Relaxed point defects in MgCd2O3 (Cmc21)

Each is one defect in a periodic cell, named by the atoms that it adds and removes. Nearby atoms may have rearranged, and its site needn't be the most stable one. Unless it was free, the lattice is the bulk crystal's, which may come from another functional.

One interstitial O atom (Cd24Mg12O37, charge -1, atomic moments summing to 0.9 μB), relaxed in r2SCAN:
73
Lattice="10.5575 0 0 0 0 10.8871 5.2788 -9.128 5.4435" pbc="T T T"
O 5.269 -2.259 1.959
O 9.012 -1.967 2.159
O 1.652 -1.921 2.196
Mg 5.216 -4.055 2.746
Cd 8.875 -4.114 2.657
Cd 12.285 -4.082 2.706
Cd 3.606 -0.998 2.657
Mg 10.585 -0.945 2.704
Cd 7.037 -1.309 2.784
O 10.502 -6.881 4.537
O 14.316 -7.203 4.694
O 5.174 -3.924 4.705
O 10.579 -0.819 4.656
O 6.934 -7.156 4.933
O 8.963 -4.144 4.875
O 12.156 -4.144 4.933
O 3.681 -1.09 4.893
O 6.915 -1.242 5.03
Cd 12.308 -8.036 5.199
Mg 5.308 -8.126 5.412
Cd 8.888 -8.064 5.368
Cd 6.99 -4.985 5.36
Cd 1.738 -2 5.376
Cd 8.921 -2.028 5.446
Cd 3.488 -5.175 5.525
Mg 10.56 -5.165 5.501
Mg 5.237 -2.127 5.479
O 12.277 -6.615 6.835
O 5.276 -8.268 7.375
O 5.257 -2.187 7.431
O 10.316 -5.109 7.459
O 9.024 -7.995 7.597
O 6.858 -4.964 7.594
O 1.606 -1.971 7.608
O 8.935 -1.855 7.676
O 3.716 -4.909 7.751
Cd 7.046 -7.104 8.041
Cd 12.222 -4.168 8.024
Cd 6.964 -0.975 8.037
Cd 14.096 -7.115 8.134
Mg 10.672 -6.973 8.112
Cd 3.522 -1.039 8.111
Mg 5.309 -3.966 8.208
Cd 8.701 -3.973 8.217
Mg 10.591 -0.956 8.168
O 12.171 -8.308 8.353
O 10.506 -6.818 10.102
O 10.611 -0.806 10.121
O 5.339 -3.831 10.152
O 6.908 -7.164 10.28
O 12.15 -4.1 10.281
O 6.885 -1.039 10.321
O 14.259 -7.152 10.4
O 8.888 -4.061 10.445
O 3.682 -1.086 10.353
Cd 12.245 -8.119 10.676
Cd 3.547 -4.992 10.733
Cd 8.863 -8.058 10.765
Mg 10.539 -5.042 10.849
Cd 1.743 -2.003 10.844
Cd 8.847 -1.904 10.823
Mg 5.315 -8.143 10.85
Cd 6.982 -5.062 10.896
Mg 5.299 -2.041 10.898
O 5.355 -8.311 12.799
O 10.588 -5.22 12.792
O 12.16 -7.993 12.938
O 8.932 -8.036 13.006
O 3.634 -4.963 12.975
O 6.879 -4.98 13.135
Cd 14.14 -7.122 13.368
Mg 10.546 -7.036 13.491
Cd 7.017 -7.133 13.588

One interstitial Mg atom (Cd24Mg13O36, charge +2), loosely relaxed in r2SCAN:
73
Lattice="10.5575 0 0 0 0 10.8871 5.2788 -9.128 5.4435" pbc="T T T"
O 5.316 -2.133 1.885
O 1.619 -1.976 2.245
O 8.922 -1.885 2.19
Cd 8.79 -4.043 2.608
Mg 5.409 -3.93 2.619
Cd 6.997 -0.9 2.603
Cd 12.249 -4.099 2.72
Cd 3.571 -1.049 2.674
Mg 10.572 -0.981 2.753
O 5.554 -3.704 4.555
O 10.593 -0.833 4.709
O 10.61 -6.897 4.777
O 6.879 -0.945 4.846
O 6.808 -7.144 4.912
O 8.896 -4.052 4.853
O 3.626 -1.117 4.907
Cd 3.874 -4.837 5.03
O 12.256 -4.354 5.041
Cd 12.185 -8.413 5.097
O 14.004 -7.048 5.089
Cd 8.796 -1.909 5.334
Cd 8.782 -8.059 5.383
Mg 10.426 -5.036 5.354
Cd 1.709 -2.085 5.412
Mg 5.31 -1.972 5.397
Mg 5.165 -8.089 5.479
Cd 7.045 -5.041 5.456
Mg 12.541 -6.061 6.416
O 10.778 -5.304 7.317
O 5.213 -2.3 7.329
O 5.291 -8.315 7.418
O 12.248 -7.818 7.423
O 3.49 -5.117 7.441
O 8.968 -8.028 7.614
O 8.996 -2.008 7.571
O 1.609 -1.915 7.637
O 6.887 -4.995 7.68
Cd 7.001 -1.238 8.005
Cd 7.02 -7.164 8.131
Mg 5.153 -4.112 8.094
Cd 8.915 -4.141 8.07
Cd 3.577 -1.03 8.09
Mg 10.555 -7.085 8.198
Mg 10.545 -0.965 8.186
Cd 14.249 -7.219 8.348
Cd 12.303 -3.944 8.338
O 10.569 -6.919 10.142
O 5.137 -3.943 10.056
O 10.498 -0.767 10.141
O 6.898 -1.359 10.234
O 8.978 -4.192 10.286
O 3.642 -1.07 10.328
O 6.881 -7.201 10.356
O 14.216 -7.181 10.517
O 12.17 -4.107 10.51
Cd 6.971 -5.026 10.683
Mg 5.209 -2.137 10.818
Cd 8.89 -2.076 10.845
Cd 8.82 -8.091 10.863
Cd 1.681 -1.899 10.899
Mg 5.306 -8.177 10.969
Cd 12.24 -8.021 11.018
Mg 10.549 -5.135 10.95
Cd 3.538 -5.043 11.031
O 5.254 -8.278 12.919
O 10.547 -5.267 12.914
O 6.917 -4.986 12.917
O 8.946 -8.011 13.109
O 12.162 -8.119 13.272
O 3.718 -4.958 13.291
Cd 6.994 -7.084 13.551
Cd 14.11 -7.147 13.642
Mg 10.543 -7.06 13.684

One interstitial Cd atom (Cd25Mg12O36, charge +2), loosely relaxed in r2SCAN:
73
Lattice="10.5575 0 0 0 0 10.8871 5.2788 -9.128 5.4435" pbc="T T T"
O 5.317 -2.161 1.873
O 1.612 -1.926 2.176
O 8.924 -1.92 2.203
Cd 8.75 -4.076 2.59
Mg 5.374 -3.952 2.612
Cd 3.575 -1.06 2.644
Cd 6.99 -0.973 2.64
Cd 12.199 -4.033 2.682
Mg 10.56 -0.964 2.712
O 5.487 -3.748 4.551
O 10.644 -6.895 4.73
O 10.576 -0.806 4.664
O 8.851 -4.097 4.824
O 6.848 -7.173 4.943
O 14.083 -7.128 4.879
O 3.625 -1.111 4.877
O 6.881 -1.017 4.912
Cd 3.759 -4.841 4.991
O 12.174 -4.23 4.973
Cd 8.831 -1.957 5.28
Mg 5.187 -8.113 5.442
Cd 8.83 -8.06 5.395
Mg 10.402 -5.024 5.366
Cd 1.695 -2.013 5.414
Mg 5.274 -2.01 5.385
Cd 6.995 -5.05 5.453
Cd 12.503 -6.302 6.369
O 5.188 -2.308 7.314
O 5.234 -8.292 7.391
O 10.623 -5.306 7.352
O 3.558 -5.105 7.487
O 9.021 -2.016 7.521
O 8.951 -8.038 7.618
O 1.621 -1.926 7.641
O 6.87 -4.999 7.673
O 12.223 -7.921 7.811
Cd 7.016 -1.288 7.874
Cd 6.999 -7.174 8.082
Mg 5.172 -4.097 8.105
Cd 8.849 -4.115 8.106
Cd 3.582 -1.035 8.098
Cd 12.283 -3.989 8.242
Mg 10.55 -0.987 8.181
Mg 10.49 -7.082 8.289
Cd 14.286 -7.186 8.454
O 5.14 -3.938 10.062
O 6.908 -1.398 10.147
O 10.497 -0.794 10.13
O 10.494 -6.908 10.22
O 6.853 -7.207 10.306
O 8.928 -4.178 10.316
O 3.671 -1.064 10.328
O 12.127 -4.099 10.431
O 14.205 -7.156 10.637
Cd 6.943 -5.052 10.695
Mg 5.233 -2.133 10.81
Cd 1.702 -1.906 10.834
Cd 8.762 -8.106 10.875
Cd 12.205 -8.052 10.915
Mg 10.518 -5.103 10.938
Cd 8.88 -2.062 10.864
Mg 5.309 -8.182 10.966
Cd 3.491 -4.977 10.995
O 5.304 -8.315 12.904
O 10.533 -5.242 12.89
O 6.873 -5.024 12.926
O 8.935 -8.018 13.113
O 12.149 -8.129 13.221
O 3.66 -4.921 13.263
Cd 14.14 -7.122 13.432
Cd 6.995 -7.104 13.593
Mg 10.529 -7.037 13.61
Cd 12.248 -8.45 15.592

O in place of one Mg atom (Cd24Mg11O37, charge +2), loosely relaxed in r2SCAN:
72
Lattice="10.5575 0 0 0 0 10.8871 5.2788 -9.128 5.4435" pbc="T T T"
O 5.286 -2.205 1.939
O 1.633 -1.965 2.179
O 8.941 -1.939 2.175
Cd 8.865 -4.085 2.635
Cd 12.266 -4.113 2.625
Mg 5.281 -4.004 2.706
Cd 3.567 -1.041 2.659
Cd 7 -1.05 2.684
Mg 10.573 -1.003 2.693
O 10.487 -6.919 4.692
O 5.281 -3.831 4.655
O 10.575 -0.861 4.653
O 4.248 -7.181 4.884
O 6.563 -7.19 4.865
O 8.938 -4.166 4.878
O 12.184 -4.212 4.868
O 3.66 -1.089 4.893
O 6.898 -1.074 4.915
O 5.366 -7.867 5.299
Cd 1.726 -2.037 5.334
Cd 8.847 -2 5.348
Cd 12.093 -8.178 5.392
Cd 8.783 -8.12 5.379
Cd 3.581 -4.89 5.44
Cd 6.989 -4.897 5.422
Mg 5.279 -2.031 5.432
Mg 10.548 -5.117 5.453
O 10.559 -5.265 7.399
O 5.278 -2.247 7.376
O 8.933 -8.017 7.569
O 12.173 -8.023 7.562
O 3.662 -5.002 7.618
O 6.903 -4.99 7.611
O 1.624 -1.982 7.562
O 8.95 -1.963 7.577
O 5.301 -8.238 7.667
Cd 14.083 -7.126 8.148
Cd 8.861 -4.085 8.121
Cd 12.26 -4.098 8.132
Cd 3.555 -1.095 8.087
Cd 7.003 -1.095 8.07
Mg 10.574 -1.009 8.088
Cd 7.045 -7.095 8.203
Mg 10.553 -7.062 8.152
Mg 5.281 -4.032 8.171
O 10.583 -0.942 10.041
O 10.555 -6.928 10.109
O 5.273 -3.87 10.117
O 8.953 -4.116 10.348
O 3.663 -1.087 10.327
O 6.899 -1.117 10.311
O 14.197 -7.178 10.4
O 12.178 -4.15 10.362
O 6.918 -7.151 10.452
Mg 5.281 -8.177 10.81
Cd 3.566 -5.022 10.845
Cd 7.008 -4.978 10.845
Cd 1.731 -2.007 10.842
Cd 8.855 -1.968 10.838
Cd 8.865 -8.098 10.861
Cd 12.248 -8.077 10.881
Mg 10.554 -5.121 10.873
Mg 5.272 -2.075 10.874
O 5.276 -8.346 12.782
O 10.553 -5.291 12.823
O 8.924 -8.053 13.136
O 3.678 -5.019 13.108
O 6.898 -4.987 13.105
O 12.187 -8.037 13.173
Cd 6.975 -7.131 13.32
Cd 14.147 -7.156 13.381
Mg 10.541 -7.061 13.624

O in place of one Mg atom (Cd24Mg11O37, charge -2), relaxed in r2SCAN:
72
Lattice="10.5575 0 0 0 0 10.8871 5.2788 -9.128 5.4435" pbc="T T T"
O 5.28 -2.243 1.947
O 1.671 -2.027 2.231
O 8.977 -1.875 2.176
Cd 12.352 -4.199 2.65
Cd 8.864 -4.04 2.587
Cd 3.585 -0.991 2.614
Mg 5.289 -4.041 2.718
Cd 7.003 -1.077 2.674
Mg 10.63 -1.059 2.828
O 13.893 -7.076 4.633
O 10.512 -6.906 4.679
O 5.282 -3.822 4.663
O 9.007 -4.106 4.818
O 3.718 -1.036 4.846
O 10.624 -1.047 4.792
O 6.925 -7.023 4.874
O 12.228 -4.242 4.877
O 6.871 -1.091 4.9
Cd 8.713 -8.065 5.318
Cd 1.859 -2.108 5.307
Cd 3.65 -5.067 5.397
Mg 10.563 -5.104 5.433
Cd 7.058 -4.962 5.362
Mg 5.272 -2.042 5.443
Cd 8.798 -2.003 5.377
Cd 12.033 -8.175 5.528
O 14.31 -8.042 5.744
O 10.54 -5.208 7.401
O 5.255 -2.209 7.389
O 1.727 -2.039 7.499
O 8.932 -8 7.559
O 3.713 -5.028 7.611
O 6.979 -4.852 7.61
O 8.923 -1.879 7.574
O 12.045 -8.047 7.783
Cd 14.127 -7.242 7.948
Cd 7.025 -7.004 8.014
Mg 10.659 -1.015 7.952
Cd 12.319 -4.124 8.148
Mg 5.301 -4.011 8.146
Cd 6.979 -1.018 8.091
Mg 10.47 -6.998 8.189
Cd 8.906 -3.958 8.241
Cd 3.547 -1.042 8.158
O 5.395 -8.291 8.329
O 10.75 -1.129 9.843
O 10.447 -6.828 10.129
O 5.284 -3.881 10.095
O 6.967 -7.049 10.341
O 6.862 -1.138 10.316
O 14.16 -7.236 10.353
O 12.241 -4.208 10.375
O 3.709 -1.095 10.389
Mg 5.342 -8.195 10.495
O 8.985 -3.958 10.458
Cd 12.185 -8.042 10.715
Cd 3.632 -5.129 10.798
Cd 7.07 -4.951 10.848
Cd 8.962 -1.611 10.813
Cd 8.785 -8.057 10.899
Mg 10.554 -5.043 10.903
Mg 5.289 -2.11 10.884
Cd 1.759 -2.027 10.875
O 5.379 -8.356 12.577
O 10.572 -5.268 12.844
O 12.126 -8.032 12.975
O 8.923 -8.034 13.123
O 3.734 -5.086 13.056
O 6.916 -4.964 13.078
Cd 14.192 -7.31 13.306
Cd 6.89 -7.147 13.591
Mg 10.551 -7.063 13.616

O in place of one Mg atom (Cd24Mg11O37, charge +1, atomic moments summing to 0.9 μB), loosely relaxed in r2SCAN:
72
Lattice="10.5575 0 0 0 0 10.8871 5.2788 -9.128 5.4435" pbc="T T T"
O 5.281 -2.192 1.944
O 1.633 -1.986 2.201
O 8.933 -1.958 2.204
Cd 8.857 -4.107 2.632
Cd 12.275 -4.134 2.629
Cd 3.553 -1.024 2.648
Mg 5.281 -3.993 2.713
Cd 7.002 -1.032 2.675
Mg 10.571 -1.018 2.726
O 10.489 -6.93 4.702
O 5.284 -3.807 4.66
O 10.577 -0.927 4.685
O 4.22 -7.089 4.794
O 6.59 -7.098 4.775
O 8.938 -4.188 4.874
O 12.197 -4.242 4.871
O 3.662 -1.078 4.881
O 6.891 -1.061 4.907
O 5.368 -7.764 5.243
Cd 1.747 -2.066 5.335
Cd 8.826 -2.023 5.34
Cd 8.73 -8.085 5.359
Cd 12.152 -8.145 5.366
Cd 3.603 -4.922 5.443
Cd 6.981 -4.902 5.433
Mg 5.276 -2.016 5.434
Mg 10.551 -5.124 5.457
O 10.559 -5.261 7.404
O 5.274 -2.223 7.381
O 12.176 -8.011 7.545
O 8.925 -8.003 7.555
O 3.667 -4.995 7.632
O 6.902 -4.974 7.629
O 1.641 -2.002 7.553
O 8.933 -1.979 7.56
O 5.294 -8.266 7.795
Mg 10.552 -7.064 8.142
Cd 8.865 -4.082 8.145
Cd 3.541 -1.083 8.103
Cd 7.015 -1.091 8.085
Mg 10.573 -1.039 8.079
Cd 7.02 -7.095 8.191
Cd 14.097 -7.128 8.154
Cd 12.265 -4.103 8.153
Mg 5.279 -4.012 8.172
O 10.58 -1.037 10.009
O 10.557 -6.935 10.101
O 5.269 -3.842 10.116
O 3.657 -1.065 10.344
O 6.904 -1.102 10.326
O 14.194 -7.185 10.43
O 12.186 -4.169 10.379
O 8.948 -4.137 10.369
O 6.915 -7.152 10.463
Mg 5.282 -8.213 10.766
Cd 3.582 -5.03 10.843
Cd 6.992 -4.982 10.833
Cd 8.857 -8.091 10.863
Cd 12.251 -8.071 10.897
Mg 10.556 -5.13 10.877
Cd 1.724 -2.008 10.857
Mg 5.271 -2.049 10.881
Cd 8.862 -1.97 10.86
O 5.283 -8.387 12.74
O 10.556 -5.304 12.827
O 8.923 -8.045 13.134
O 3.689 -5.014 13.1
O 6.887 -4.979 13.085
O 12.193 -8.033 13.189
Cd 6.947 -7.137 13.3
Cd 14.183 -7.168 13.364
Mg 10.541 -7.07 13.634

O in place of one Mg atom (Cd24Mg11O37, charge -1, atomic moments summing to 0.9 μB), loosely relaxed in r2SCAN:
72
Lattice="10.5575 0 0 0 0 10.8871 5.2788 -9.128 5.4435" pbc="T T T"
O 5.278 -2.232 1.949
O 1.646 -1.985 2.191
O 8.97 -1.908 2.169
Cd 8.859 -4.07 2.62
Cd 12.314 -4.131 2.647
Cd 3.568 -1.01 2.632
Mg 5.299 -4.032 2.711
Cd 7.01 -1.085 2.666
Mg 10.603 -1.044 2.815
O 14.006 -7.092 4.677
O 10.531 -6.896 4.665
O 5.316 -3.818 4.654
O 9.008 -4.111 4.848
O 10.611 -1.036 4.78
O 6.914 -7.043 4.858
O 12.232 -4.215 4.883
O 3.703 -1.062 4.866
O 6.887 -1.089 4.892
Cd 8.713 -8.059 5.319
Cd 12.005 -8.223 5.438
Mg 10.576 -5.102 5.432
Cd 3.652 -4.964 5.393
Cd 7.059 -4.989 5.365
Cd 1.823 -2.073 5.387
Mg 5.283 -2.04 5.436
Cd 8.811 -2.008 5.41
O 14.435 -8.039 5.622
O 10.573 -5.236 7.389
O 5.255 -2.226 7.381
O 8.967 -8.018 7.559
O 3.695 -5.029 7.599
O 6.953 -4.896 7.609
O 1.682 -2.004 7.597
O 8.939 -1.91 7.621
O 12.128 -8.042 7.65
Cd 7.045 -7.05 8.019
Mg 10.621 -0.97 8.042
Cd 14.108 -7.182 8.068
Cd 12.308 -4.114 8.147
Mg 5.296 -4.024 8.148
Cd 6.983 -1.066 8.093
Cd 3.563 -1.032 8.141
Mg 10.529 -7.031 8.156
Cd 8.897 -4.029 8.172
O 5.338 -8.266 8.329
O 10.646 -0.92 9.965
O 10.515 -6.861 10.099
O 5.274 -3.882 10.095
O 6.981 -7.087 10.337
O 6.877 -1.166 10.326
O 14.157 -7.191 10.446
O 12.208 -4.138 10.373
O 8.98 -4.047 10.394
O 3.706 -1.086 10.373
Mg 5.342 -8.193 10.515
Cd 12.196 -8.075 10.775
Cd 3.587 -5.05 10.827
Cd 7.043 -4.987 10.831
Cd 1.715 -1.947 10.831
Cd 8.933 -1.827 10.805
Cd 8.821 -8.063 10.871
Mg 10.566 -5.073 10.886
Mg 5.273 -2.111 10.886
O 5.366 -8.353 12.597
O 10.578 -5.269 12.83
O 12.137 -8.056 13.041
O 8.934 -8.03 13.097
O 3.706 -5.056 13.099
O 6.912 -4.967 13.056
Cd 14.173 -7.259 13.175
Cd 6.91 -7.146 13.57
Mg 10.548 -7.058 13.603

O in place of one Cd atom (Cd23Mg12O37, charge +2, atomic moments summing to 1.8 μB), loosely relaxed in r2SCAN:
72
Lattice="10.5575 0 0 0 0 10.8871 5.2788 -9.128 5.4435" pbc="T T T"
O 5.302 -2.204 1.939
O 1.648 -2.083 2.182
O 9.033 -1.764 2.165
Cd 8.922 -3.957 2.64
Cd 3.545 -1.156 2.637
Cd 12.289 -4.211 2.678
Mg 5.293 -4.006 2.711
Cd 7.018 -1.074 2.715
Mg 10.724 -1 2.755
O 6.866 -7.069 4.571
O 10.539 -6.898 4.695
O 5.28 -3.844 4.656
O 10.638 -0.774 4.671
O 3.676 -1.077 4.848
O 12.188 -4.161 4.915
O 8.985 -4.063 4.875
O 6.913 -1.069 4.942
Cd 8.744 -8.08 5.046
O 14.243 -7.235 5.164
Mg 5.424 -8.098 5.344
Cd 7.044 -5 5.265
Cd 12.211 -8.123 5.385
Mg 10.55 -5.093 5.439
Cd 3.592 -5.019 5.375
Mg 5.29 -2.054 5.429
Cd 1.745 -2.023 5.401
Cd 8.89 -1.93 5.394
O 6.128 -8.316 7.311
O 10.494 -5.28 7.39
O 5.277 -2.238 7.381
O 8.491 -8.03 7.472
O 6.89 -4.836 7.475
O 11.965 -8.077 7.62
O 3.628 -4.985 7.608
O 1.601 -1.96 7.628
O 8.952 -1.921 7.638
O 7.176 -7.565 7.925
Cd 13.824 -7.038 8.066
Cd 8.833 -4.05 8.092
Cd 12.215 -4.1 8.103
Cd 3.554 -1.128 8.142
Cd 6.983 -1.032 8.067
Mg 10.385 -7.046 8.152
Mg 5.226 -4.029 8.162
Mg 10.571 -0.992 8.219
O 10.448 -6.942 10.09
O 5.266 -3.883 10.108
O 14.206 -7.219 10.214
O 10.627 -0.801 10.174
O 12.19 -4.225 10.329
O 8.976 -4.077 10.315
O 6.891 -1.11 10.301
O 3.651 -1.109 10.395
Cd 12.234 -8.042 10.837
Cd 7.039 -4.925 10.802
Cd 1.724 -2.091 10.836
Cd 8.853 -1.931 10.818
Mg 5.206 -8.153 10.932
Cd 3.585 -5.089 10.86
Mg 10.536 -5.128 10.861
Mg 5.288 -2.072 10.87
Cd 8.849 -8.142 10.952
O 6.888 -7.123 11.022
O 10.526 -5.274 12.813
O 5.145 -8.324 12.908
O 12.167 -7.999 13.075
O 3.717 -5.06 13.095
O 6.97 -4.856 13.072
O 8.928 -8.082 13.224
Cd 6.926 -7.042 13.274
Mg 10.545 -7.045 13.619
Cd 14.064 -7.145 13.746

O in place of one Cd atom (Cd23Mg12O37, charge -2), loosely relaxed in r2SCAN:
72
Lattice="10.5575 0 0 0 0 10.8871 5.2788 -9.128 5.4435" pbc="T T T"
O 5.319 -2.168 1.976
O 1.639 -2.06 2.225
O 8.995 -2.074 2.274
Cd 3.53 -0.999 2.633
Cd 8.82 -4.209 2.707
Cd 12.276 -4.158 2.718
Mg 5.343 -3.967 2.735
Cd 7.082 -1.018 2.651
Mg 10.618 -0.989 2.704
O 6.883 -7.148 4.629
O 10.569 -6.93 4.694
O 5.361 -3.84 4.692
O 10.563 -0.809 4.656
O 14.267 -7.102 4.877
O 8.945 -4.202 4.943
O 3.695 -1.102 4.881
O 6.94 -1.069 4.901
O 12.181 -4.126 4.952
Mg 5.345 -8.128 5.396
Cd 12.336 -8.033 5.421
Cd 3.618 -4.973 5.368
Cd 1.742 -1.954 5.371
Mg 5.319 -2.034 5.44
Cd 8.869 -2.046 5.354
Cd 8.716 -7.971 5.519
Cd 6.986 -5.159 5.544
Mg 10.579 -5.134 5.46
O 15.07 -8.568 7.201
O 6.055 -8.418 7.27
O 10.632 -5.251 7.409
O 5.278 -2.114 7.397
O 9.105 -8.073 7.632
O 3.672 -4.858 7.61
O 8.981 -1.982 7.592
O 1.638 -1.899 7.608
O 12.239 -7.996 7.653
O 6.892 -4.81 7.67
Cd 8.861 -4.146 8.104
Cd 12.269 -4.012 8.139
Cd 7.064 -1.069 8.13
Cd 3.565 -0.957 8.14
Mg 10.61 -7.054 8.164
Cd 14.086 -6.927 8.202
Mg 5.291 -3.909 8.161
Mg 10.556 -0.989 8.16
O 10.638 -6.874 10.115
O 5.264 -3.765 10.115
O 10.574 -0.837 10.099
O 9.003 -4.103 10.35
O 14.243 -7.102 10.399
O 12.201 -4.102 10.375
O 6.948 -1.063 10.377
O 3.672 -1.024 10.375
Cd 8.849 -8.049 10.662
Cd 7.007 -5.017 10.651
O 6.917 -7.149 10.818
Mg 5.282 -8.145 10.884
Cd 12.305 -8.072 10.868
Mg 10.589 -5.094 10.903
Cd 3.61 -4.949 10.898
Mg 5.298 -1.983 10.918
Cd 8.888 -1.979 10.927
Cd 1.74 -1.938 10.884
O 5.192 -8.36 12.831
O 10.589 -5.307 12.85
O 6.887 -4.908 12.945
O 9.018 -8.026 12.963
O 12.212 -8.04 13.1
O 3.711 -4.947 13.121
Cd 7.012 -7.107 13.261
Mg 10.575 -7.102 13.628
Cd 14.158 -7.105 13.553

O in place of one Cd atom (Cd23Mg12O37, charge +1, atomic moments summing to 0.9 μB), loosely relaxed in r2SCAN:
72
Lattice="10.5575 0 0 0 0 10.8871 5.2788 -9.128 5.4435" pbc="T T T"
O 5.294 -2.187 1.946
O 1.639 -2.098 2.18
O 9.033 -1.763 2.159
Cd 8.888 -3.974 2.63
Cd 3.532 -1.164 2.645
Cd 12.287 -4.22 2.686
Mg 5.31 -4.003 2.702
Cd 7.022 -1.079 2.717
Mg 10.722 -1.006 2.759
O 6.868 -7.042 4.603
O 5.295 -3.841 4.649
O 10.543 -6.901 4.693
O 10.627 -0.784 4.675
O 12.191 -4.16 4.925
O 8.985 -4.069 4.864
O 3.674 -1.085 4.853
O 6.913 -1.071 4.945
Cd 8.722 -8.059 5.053
O 14.246 -7.231 5.188
Mg 5.44 -8.085 5.355
Cd 12.214 -8.122 5.381
Mg 10.547 -5.095 5.436
Cd 3.611 -5.008 5.372
Cd 7.042 -5.004 5.379
Mg 5.288 -2.056 5.431
Cd 1.74 -2.016 5.412
Cd 8.889 -1.944 5.411
O 6.134 -8.353 7.31
O 10.507 -5.291 7.385
O 5.252 -2.219 7.383
O 8.514 -8.064 7.478
O 11.974 -8.078 7.618
O 3.624 -4.969 7.606
O 6.886 -4.842 7.559
O 1.586 -1.957 7.639
O 8.953 -1.929 7.647
O 7.186 -7.596 7.925
Cd 13.841 -7.032 8.051
Cd 8.825 -4.07 8.097
Cd 12.211 -4.097 8.109
Cd 3.542 -1.107 8.14
Cd 6.985 -1.051 8.064
Mg 10.387 -7.054 8.154
Mg 5.238 -4.02 8.16
Mg 10.554 -0.963 8.206
O 10.468 -6.947 10.092
O 5.236 -3.86 10.108
O 14.204 -7.223 10.201
O 10.622 -0.789 10.171
O 12.192 -4.226 10.338
O 8.989 -4.077 10.326
O 6.888 -1.109 10.305
O 3.644 -1.096 10.4
Cd 7.025 -4.968 10.719
Cd 1.718 -2.085 10.83
Cd 8.854 -1.941 10.812
Mg 5.232 -8.139 10.922
Cd 8.812 -8.124 10.921
Cd 12.245 -8.047 10.851
O 6.894 -7.126 10.919
Cd 3.594 -5.096 10.865
Mg 10.536 -5.134 10.869
Mg 5.28 -2.064 10.876
O 10.529 -5.278 12.821
O 5.142 -8.311 12.89
O 6.958 -4.82 12.992
O 12.175 -8.003 13.09
O 3.715 -5.054 13.105
O 8.939 -8.081 13.201
Cd 6.94 -7.017 13.259
Mg 10.545 -7.054 13.617
Cd 14.09 -7.154 13.748

O in place of one Cd atom (Cd23Mg12O37, charge -1, atomic moments summing to 0.9 μB), loosely relaxed in r2SCAN:
72
Lattice="10.5575 0 0 0 0 10.8871 5.2788 -9.128 5.4435" pbc="T T T"
O 5.295 -2.17 1.97
O 1.63 -2.01 2.195
O 8.976 -2.024 2.233
Cd 3.54 -0.986 2.632
Cd 8.825 -4.184 2.686
Cd 12.283 -4.127 2.703
Mg 5.341 -3.968 2.732
Cd 7.04 -1.042 2.664
Mg 10.594 -1.084 2.791
O 6.893 -7.134 4.637
O 10.569 -6.902 4.681
O 5.357 -3.832 4.686
O 10.558 -0.813 4.696
O 14.251 -7.103 4.92
O 8.951 -4.174 4.923
O 12.183 -4.093 4.932
O 3.693 -1.087 4.872
O 6.942 -1.069 4.905
Mg 5.341 -8.098 5.303
Cd 12.303 -8.043 5.383
Mg 10.586 -5.107 5.448
Cd 3.609 -4.952 5.354
Mg 5.313 -2.029 5.438
Cd 8.853 -2.042 5.414
Cd 1.76 -1.942 5.415
Cd 8.747 -7.963 5.469
Cd 6.997 -5.121 5.512
O 15.247 -8.536 7.245
O 6.103 -8.435 7.274
O 10.646 -5.257 7.396
O 5.279 -2.129 7.393
O 9.098 -8.057 7.603
O 12.267 -8.019 7.63
O 3.67 -4.871 7.597
O 8.974 -2.017 7.645
O 1.642 -1.886 7.644
O 6.872 -4.885 7.661
Cd 8.843 -4.203 8.094
Cd 12.265 -4.005 8.134
Cd 7.054 -1.076 8.134
Cd 3.586 -0.951 8.142
Mg 10.626 -7.058 8.153
Cd 14.01 -6.894 8.233
Mg 5.295 -3.928 8.154
Mg 10.545 -0.994 8.188
O 10.647 -6.887 10.102
O 5.264 -3.776 10.107
O 10.571 -0.828 10.141
O 9.002 -4.135 10.339
O 14.24 -7.121 10.389
O 12.214 -4.12 10.369
O 6.941 -1.069 10.383
O 3.672 -1.016 10.38
Cd 7.002 -5.033 10.648
Cd 8.85 -8.037 10.669
O 6.904 -7.166 10.812
Cd 1.756 -1.968 10.84
Mg 5.268 -8.153 10.931
Cd 12.294 -8.08 10.895
Mg 10.598 -5.105 10.894
Cd 3.621 -4.959 10.905
Mg 5.291 -1.994 10.911
Cd 8.867 -2.02 10.873
O 10.596 -5.283 12.843
O 5.179 -8.354 12.876
O 6.895 -4.898 12.944
O 9.017 -8.017 12.966
O 12.21 -8.044 13.121
O 3.705 -4.944 13.125
Cd 7.017 -7.099 13.262
Mg 10.574 -7.082 13.618
Cd 14.139 -7.091 13.574
